Relaxed structures: In0.25Ga0.75As0.25Sb0.75/In0.375Al0.5Ga0.125As on In0.625Al0.375As(001)

Each layer is strained to the substrate's lattice, and an alloy is one quasirandom cell.

Bulk In0.25Ga0.75As0.25Sb0.75, strained in its (001) plane (4 As, 12 Ga, 4 In and 12 Sb atoms), relaxed in r2SCAN+rVV10:
32
Lattice="8.3835 0 0 0 8.3835 0 0 0 12.528" pbc="T T T"
Ga 0.066 4.242 0.899
Ga 4.126 4.242 0.861
In 4.316 8.347 0.873
In 8.236 8.343 0.93
As 2.128 4.295 2.317
Sb 6.257 4.213 2.411
Sb 2.115 8.295 2.485
As 6.239 8.378 2.622
Ga 6.197 2.056 3.977
In 2.189 2.231 3.952
Ga 2.194 6.169 3.959
Ga 6.191 6.335 3.971
As 4.207 6.261 5.429
Sb 8.372 6.26 5.431
As 4.283 2.104 5.522
Sb 8.302 2.101 5.531
Ga 4.247 4.211 6.858
Ga 4.221 8.35 6.859
Ga 8.339 4.216 7.028
Ga 8.362 8.341 7.02
Sb 2.137 4.259 8.432
Sb 6.251 4.201 8.545
Sb 2.136 8.302 8.461
Sb 6.257 8.373 8.588
In 2.105 2.096 10.135
Ga 6.276 2.142 10.146
Ga 6.276 6.245 10.132
Ga 2.112 6.273 10.099
Sb 0.001 6.216 11.679
Sb 4.193 6.211 11.678
Sb 4.273 2.184 11.804
Sb 8.301 2.176 11.812

Bulk In0.375Al0.5Ga0.125As, strained in its (001) plane (8 Al, 16 As, 2 Ga and 6 In atoms), relaxed in r2SCAN+rVV10:
32
Lattice="8.3835 0 0 0 8.3835 0 0 0 11.4065" pbc="T T T"
Al 4.221 0.001 0.67
Al 4.219 4.192 0.661
Al 8.352 4.191 0.654
In 8.341 8.383 0.662
As 2.093 4.192 1.911
As 2.198 8.382 2.025
As 6.283 4.196 2.08
As 6.172 0 2.192
In 2.128 2.132 3.514
Ga 6.25 2.131 3.513
In 2.13 6.25 3.517
Al 6.253 6.257 3.518
As 8.284 2.097 4.902
As 8.285 6.288 4.901
As 4.287 2.202 5.016
As 4.292 6.177 5.016
In 4.226 0 6.468
In 8.35 0.001 6.467
Al 4.228 4.19 6.467
In 8.351 4.191 6.467
As 2.203 4.195 7.901
As 2.097 0 8.012
As 6.178 4.192 7.959
As 6.289 8.382 8.072
Ga 2.135 2.129 9.316
Al 6.262 2.126 9.321
Al 2.13 6.258 9.317
Al 6.26 6.256 9.325
As 8.376 2.202 10.612
As 8.376 6.178 10.607
As 4.212 2.097 10.722
As 4.207 6.288 10.717

A superlattice of the two layers (12 Al, 32 As, 20 Ga, 16 In and 16 Sb atoms), relaxed in r2SCAN:
96
Lattice="8.3835 0 0 0 8.3835 0 0 0 35.9162" pbc="T T T"
Ga 4.169 4.214 0.845
In 4.323 8.375 0.794
Ga 0.02 4.216 0.882
In 8.22 8.373 0.884
As 2.124 4.286 2.259
Sb 6.254 4.182 2.438
Sb 2.119 8.297 2.415
As 6.225 0.012 2.586
In 2.185 2.225 3.906
Ga 2.191 6.169 3.905
Ga 6.185 6.345 3.938
Ga 6.191 2.038 3.987
As 4.198 6.265 5.398
Sb 8.373 6.267 5.397
As 4.264 2.101 5.509
Sb 8.312 2.096 5.515
Ga 4.235 4.215 6.84
Ga 4.212 8.349 6.847
Ga 8.341 4.22 7.003
Ga 8.364 8.338 7.003
Sb 2.13 4.26 8.425
Sb 6.251 4.204 8.527
Sb 2.13 8.299 8.452
Sb 6.258 8.375 8.572
In 2.096 2.091 10.131
Ga 6.277 2.144 10.138
Ga 6.276 6.248 10.124
Ga 2.104 6.276 10.093
Sb 4.187 6.225 11.666
Sb 8.383 6.224 11.685
Sb 4.27 2.177 11.796
Sb 8.298 2.177 11.821
Ga 0.072 4.248 13.437
Ga 4.12 4.248 13.363
In 4.304 8.347 13.416
In 8.238 8.345 13.481
As 2.148 4.294 14.849
Sb 6.237 4.227 14.92
Sb 2.115 8.296 15.053
As 6.231 8.371 15.167
Ga 6.174 2.074 16.485
In 2.215 2.244 16.514
Ga 2.221 6.154 16.516
Ga 6.174 6.322 16.523
Sb 8.377 6.169 17.943
Sb 8.277 2.193 18.016
As 4.214 6.259 18.03
As 4.311 2.108 18.099
Al 4.234 8.367 19.438
Al 4.265 4.196 19.453
In 8.352 8.352 19.627
Al 8.308 4.203 19.656
As 2.141 4.188 20.759
As 2.259 8.38 20.89
As 6.231 4.215 21.015
As 6.131 8.362 21.068
In 2.161 2.134 22.386
Ga 6.225 2.116 22.406
In 2.167 6.243 22.39
Al 6.227 6.269 22.438
As 8.295 2.093 23.763
As 8.301 6.288 23.77
As 4.286 2.199 23.936
As 4.287 6.176 23.948
In 4.22 0 25.389
In 8.357 0.001 25.35
Al 4.227 4.186 25.389
In 8.355 4.188 25.35
As 2.199 4.192 26.816
As 6.188 4.19 26.867
As 2.09 8.382 26.921
As 6.299 8.381 26.974
Ga 2.137 2.12 28.232
Al 6.265 2.122 28.234
Al 2.132 6.263 28.233
Al 6.263 6.258 28.238
As 8.379 2.197 29.522
As 8.379 6.182 29.519
As 4.214 2.088 29.647
As 4.209 6.297 29.646
Al 4.229 0.004 31.038
In 8.337 0.001 30.986
Al 4.209 4.19 30.986
Al 8.367 4.189 30.96
As 2.085 4.191 32.251
As 2.178 0.002 32.373
As 6.298 4.193 32.365
As 6.202 0.011 32.565
Al 6.284 6.214 33.827
In 2.09 2.133 33.87
Ga 6.283 2.187 33.864
In 2.093 6.253 33.868
As 4.285 2.221 35.314
As 8.28 2.199 35.343
As 4.311 6.169 35.279
As 8.259 6.192 35.306
